Relaxed crystal structures

NaCu4Sb2 (R-3m), relaxed in r2SCAN:
{"group": "R-3m", "cell": {"a": 4.24, "c": 25.434}, "sites": [["Na", "3a", 0, 0, 0], ["Cu", "6c", 0, 0, 0.1431], ["Cu", "6c", 0, 0, 0.4505], ["Sb", "6c", 0, 0, 0.2481]]}

Li11Cu7Sb2 (P-3m1), relaxed in r2SCAN:
{"group": "P-3m1", "cell": {"a": 4.772, "c": 15.625}, "sites": [["Li", "1a", 0, 0, 0], ["Sb", "2d", "1/3", "2/3", 0.121], ["Li", "2d", "2/3", "1/3", 0.0565], ["Li", "2c", 0, 0, 0.1998], ["Li", "2d", "2/3", "1/3", 0.2266], ["Li", "2d", "1/3", "2/3", 0.2954], ["Cu", "6i", 0.8333, 0.1667, 0.3718], ["Li", "2d", "1/3", "2/3", 0.4724], ["Cu", "1b", 0, 0, 0.5]]}

Li7Mg4Cu7Sb2 (P-3m1), relaxed in r2SCAN:
{"group": "P-3m1", "cell": {"a": 4.844, "c": 16.029}, "sites": [["Li", "1a", 0, 0, 0], ["Sb", "2d", "1/3", "2/3", 0.1159], ["Li", "2d", "2/3", "1/3", 0.0565], ["Li", "2c", 0, 0, 0.2025], ["Li", "2d", "2/3", "1/3", 0.2255], ["Mg", "2d", "1/3", "2/3", 0.2942], ["Cu", "6i", 0.8324, 0.1676, 0.3708], ["Mg", "2d", "1/3", "2/3", 0.472], ["Cu", "1b", 0, 0, 0.5]]}

Li15Mg6Cu15Sb4 (P-3m1), relaxed in r2SCAN:
{"group": "P-3m1", "cell": {"a": 4.82, "c": 31.532}, "sites": [["Li", "1a", 0, 0, 0], ["Li", "2d", "2/3", "1/3", 0.0308], ["Sb", "2d", "1/3", "2/3", 0.0592], ["Li", "2c", 0, 0, 0.0896], ["Li", "2d", "2/3", "1/3", 0.1251], ["Li", "2d", "1/3", "2/3", 0.1463], ["Sb", "2c", 0, 0, 0.1793], ["Li", "2d", "2/3", "1/3", 0.222], ["Li", "2d", "1/3", "2/3", 0.231], ["Li", "2c", 0, 0, 0.2649], ["Cu", "6i", 0.4986, 0.5014, 0.306], ["Mg", "2c", 0, 0, 0.3542], ["Cu", "2d", "2/3", "1/3", 0.3704], ["Mg", "2d", "1/3", "2/3", 0.3875], ["Cu", "6i", 0.8332, 0.1668, 0.4354], ["Mg", "2d", "1/3", "2/3", 0.4835], ["Cu", "1b", 0, 0, 0.5]]}

Li13Mg8Cu15Sb4 (P-3m1), no spin, relaxed in r2SCAN:
{"group": "P-3m1", "cell": {"a": 4.847, "c": 31.673}, "sites": [["Li", "1a", 0, 0, 0], ["Li", "2d", "2/3", "1/3", 0.0304], ["Sb", "2d", "1/3", "2/3", 0.0591], ["Li", "2c", 0, 0, 0.0893], ["Li", "2d", "2/3", "1/3", 0.1239], ["Li", "2d", "1/3", "2/3", 0.1456], ["Sb", "2c", 0, 0, 0.179], ["Li", "2d", "2/3", "1/3", 0.2249], ["Mg", "2d", "1/3", "2/3", 0.2374], ["Li", "2c", 0, 0, 0.2675], ["Cu", "6i", 0.5, 0.5, 0.3074], ["Mg", "2c", 0, 0, 0.3558], ["Cu", "2d", "2/3", "1/3", 0.3716], ["Mg", "2d", "1/3", "2/3", 0.3882], ["Cu", "6i", 0.8332, 0.1668, 0.4359], ["Mg", "2d", "1/3", "2/3", 0.4835], ["Cu", "1b", 0, 0, 0.5]]}

Li13Mg8Cu15Sb4 (P-3m1), relaxed in r2SCAN:
{"group": "P-3m1", "cell": {"a": 4.841, "c": 31.732}, "sites": [["Li", "1a", 0, 0, 0], ["Li", "2d", "2/3", "1/3", 0.0306], ["Sb", "2d", "1/3", "2/3", 0.059], ["Li", "2c", 0, 0, 0.0885], ["Li", "2d", "2/3", "1/3", 0.1248], ["Li", "2d", "1/3", "2/3", 0.1459], ["Sb", "2c", 0, 0, 0.1774], ["Li", "2d", "2/3", "1/3", 0.2231], ["Li", "2d", "1/3", "2/3", 0.2322], ["Mg", "2c", 0, 0, 0.2674], ["Cu", "6i", 0.499, 0.501, 0.3063], ["Mg", "2c", 0, 0, 0.3572], ["Cu", "2d", "2/3", "1/3", 0.3712], ["Mg", "2d", "1/3", "2/3", 0.3878], ["Cu", "6i", 0.8332, 0.1668, 0.4358], ["Mg", "2d", "1/3", "2/3", 0.4835], ["Cu", "1b", 0, 0, 0.5]]}

Li15Mg6Cu15Sb4 (R-3m), relaxed in PBEsol:
{"group": "R-3m", "cell": {"a": 4.801, "c": 93.914}, "sites": [["Li", "3a", 0, 0, 0], ["Li", "6c", 0, 0, 0.3436], ["Sb", "6c", 0, 0, 0.6864], ["Li", "6c", 0, 0, 0.0298], ["Li", "6c", 0, 0, 0.3749], ["Li", "6c", 0, 0, 0.7154], ["Sb", "6c", 0, 0, 0.0596], ["Li", "6c", 0, 0, 0.4073], ["Li", "6c", 0, 0, 0.7436], ["Li", "6c", 0, 0, 0.0881], ["Cu", "18h", 0.501, 0.499, 0.1017], ["Mg", "6c", 0, 0, 0.1179], ["Cu", "6c", 0, 0, 0.4567], ["Mg", "6c", 0, 0, 0.7958], ["Cu", "18h", 0.4982, 0.5018, 0.8117], ["Mg", "6c", 0, 0, 0.8279], ["Cu", "3b", 0, 0, 0.5]]}

Li15Mg6Cu15Sb4 (P-3m1), relaxed in PBEsol:
{"group": "P-3m1", "cell": {"a": 4.802, "c": 31.297}, "sites": [["Li", "1a", 0, 0, 0], ["Li", "2d", "2/3", "1/3", 0.0309], ["Sb", "2d", "1/3", "2/3", 0.0591], ["Li", "2c", 0, 0, 0.0894], ["Li", "2d", "2/3", "1/3", 0.1248], ["Li", "2d", "1/3", "2/3", 0.1463], ["Sb", "2c", 0, 0, 0.179], ["Li", "2d", "2/3", "1/3", 0.2224], ["Li", "2d", "1/3", "2/3", 0.2308], ["Li", "2c", 0, 0, 0.2645], ["Cu", "6i", 0.4987, 0.5013, 0.3054], ["Mg", "2c", 0, 0, 0.3535], ["Cu", "2d", "2/3", "1/3", 0.37], ["Mg", "2d", "1/3", "2/3", 0.3871], ["Cu", "6i", 0.8333, 0.1667, 0.4352], ["Mg", "2d", "1/3", "2/3", 0.4834], ["Cu", "1b", 0, 0, 0.5]]}
